Relaxed structures from a DFT study of one impact of a neutral 25 eV Ar atom on Si(100)-(2×1), with one Br on each dimer atom; incident along the normal, aimed at a point 0.1 Å from the highest Si atom, on a line that passes 0.77 Å from Br 2.1 Å above the top and 0.10 Å from Si at the top

They can include metastable forms, forms that only their symmetry keeps from distorting, and reference structures, such as a clean host or a free molecule. Many lattices were held, and may come from another functional. Learned potentials proposed many of the starting structures, and made any amorphous part.

A slab after an impact (16 Br, 32 H and 144 Si atoms), relaxed in r2SCAN with the first 64 atoms held:
192
Lattice="10.8715 10.8715 0 -10.8715 10.8715 0 0 0 27.7" pbc="T T F"
H 0.806 0.806 2.004
H 1.912 1.912 2.004
H -1.914 3.522 2
H 3.524 3.524 2.004
H -0.804 4.632 2
H 4.63 4.63 2.004
H -4.63 6.241 2.004
H 0.804 6.24 2
H 6.242 6.242 2.004
H -3.524 7.348 2.004
H 1.914 7.349 2
H 7.348 7.348 2.004
H -7.35 8.958 2
H -1.912 8.959 2.004
H 3.522 8.958 2
H 8.959 8.959 2.004
H -6.24 10.067 2
H -0.806 10.066 2.004
H 4.632 10.067 2
H 10.066 10.066 2.004
H -4.632 11.676 2
H 0.806 11.677 2.004
H 6.24 11.676 2
H -3.522 12.785 2
H 1.912 12.784 2.004
H 7.349 12.785 2
H -1.914 14.394 2
H 3.524 14.395 2.004
H -0.804 15.503 2
H 4.63 15.502 2.004
H 0.804 17.111 2
H 1.914 18.221 2
Si 0 0 2.927
Si -2.718 2.718 2.927
Si 2.718 2.718 2.927
Si -5.436 5.436 2.927
Si 0 5.436 2.927
Si 5.436 5.436 2.927
Si -8.154 8.154 2.927
Si -2.718 8.154 2.927
Si 2.718 8.154 2.927
Si 8.154 8.154 2.927
Si -5.436 10.872 2.927
Si 0 10.872 2.927
Si 5.436 10.872 2.927
Si -2.718 13.589 2.927
Si 2.718 13.589 2.927
Si 0 16.307 2.927
Si -1.359 1.359 4.286
Si -4.077 4.077 4.286
Si 1.359 4.077 4.286
Si -6.795 6.795 4.286
Si -1.359 6.795 4.286
Si 4.077 6.795 4.286
Si -9.513 9.513 4.286
Si -4.077 9.513 4.286
Si 1.359 9.513 4.286
Si 6.795 9.513 4.286
Si -6.795 12.231 4.286
Si -1.359 12.231 4.286
Si 4.077 12.231 4.286
Si -4.077 14.948 4.286
Si 1.359 14.948 4.286
Si -1.359 17.666 4.286
Si -2.716 5.435 5.627
Si 2.716 5.435 5.65
Si -5.433 8.152 5.648
Si 0.002 8.152 5.627
Si 5.439 8.156 5.637
Si -8.153 10.871 5.623
Si -2.716 10.867 5.649
Si 2.716 10.867 5.632
Si 8.145 10.881 5.644
Si -5.434 13.588 5.623
Si 0.01 13.584 5.642
Si 5.439 13.594 5.631
Si -2.72 16.3 5.627
Si 2.717 16.302 5.639
Si -0.01 19.04 5.619
Si 0 2.72 5.651
Si -1.364 4.101 6.999
Si -4.059 6.783 6.994
Si 1.35 6.811 6.996
Si -6.806 9.523 6.984
Si -1.342 9.496 6.996
Si 4.076 9.518 6.985
Si 9.509 9.515 6.985
Si -9.497 12.217 6.986
Si -4.093 12.236 6.986
Si 1.363 12.211 6.999
Si 6.799 12.263 7.002
Si -6.778 14.932 6.986
Si -1.373 14.935 6.979
Si 4.086 14.939 6.993
Si -4.064 17.662 6.979
Si 1.331 17.672 6.954
Si -0.008 0.008 8.334
Si -5.425 5.432 8.348
Si 2.724 8.157 8.347
Si -5.45 10.882 8.346
Si 5.426 10.898 8.327
Si -8.116 13.553 8.34
Si -2.717 13.568 8.344
Si 2.745 13.558 8.342
Si -5.412 16.296 8.326
Si -0.047 16.341 8.307
Si -2.699 19.007 8.342
Si 2.669 19.039 8.298
Si -2.722 2.764 8.376
Si -0.014 5.463 8.359
Si -2.68 8.119 8.355
Si 0.014 10.842 8.367
Si 1.383 4.071 9.614
Si -4.066 9.496 9.633
Si 6.801 9.53 9.617
Si 1.325 14.953 9.561
Si 4.04 17.69 9.611
Si -1.32 1.411 9.689
Si 4.077 6.757 9.662
Si 1.404 9.52 9.748
Si -1.408 12.155 9.7
Si -4.03 14.97 9.695
Si 1.305 20.355 9.692
Si -4.089 4.106 9.783
Si -1.331 6.817 9.8
Si -6.782 12.212 9.772
Si 4.107 12.226 9.765
Si -1.367 17.663 9.768
Si -5.494 8.218 10.943
Si 5.443 8.159 10.932
Si 8.155 10.902 10.945
Si -0.019 13.599 10.895
Si 2.667 16.309 10.894
Si 0.066 2.79 11.034
Si 2.728 5.355 11
Si 0.108 8.153 11.14
Si -8.23 10.811 11.06
Si -2.758 10.753 11.101
Si -5.337 13.613 11.06
Si -0.026 19.037 11.148
Si -2.688 5.434 11.179
Si 2.766 10.859 11.152
Si 5.452 13.581 11.165
Si -2.716 16.3 11.154
Si -4.368 6.686 12.284
Si 1.354 12.347 12.314
Si 3.918 14.942 12.334
Si 1.369 1.38 12.419
Si 1.416 6.669 12.429
Si 6.743 6.861 12.394
Si 4.156 9.427 12.444
Si -6.824 9.502 12.423
Si 9.448 9.601 12.413
Si -6.764 14.911 12.401
Si -1.311 14.861 12.406
Si 1.384 17.601 12.388
Si -1.23 4.131 12.497
Si -1.272 9.511 12.471
Si -4.06 12.189 12.453
Si 6.885 12.193 12.451
Si -0.389 11.42 13.477
Si -0.472 0.523 13.619
Si -2.157 2.272 13.617
Si 4.978 5.875 13.592
Si 3.25 7.574 13.609
Si 7.658 8.66 13.616
Si 5.954 10.376 13.628
Si -5.935 11.349 13.641
Si -2.184 13.042 13.638
Si -7.657 13.1 13.641
Si 2.17 14.096 13.597
Si 0.474 15.804 13.598
Si 4.761 16.693 13.558
Si 3.172 18.515 13.608
Si 0.4 5.138 13.898
Br -4.008 8.08 14.139
Si -1.849 9.014 14.744
Br -0.844 6.823 15.23
Br 0.465 10.795 15.487
Br 5.433 16.113 15.597
Br 8.158 8.159 15.723
Br -10.843 10.843 15.715
Br 5.442 10.888 15.732
Br 2.719 13.619 15.696
Br -5.27 16.18 15.651
Br -0.025 16.337 15.697
Br 2.734 18.997 15.733
Br -2.563 2.783 15.753
Br 2.837 7.941 15.774
Br -5.451 10.906 15.775
Br -2.538 13.453 15.794
Br -8.108 13.56 15.77
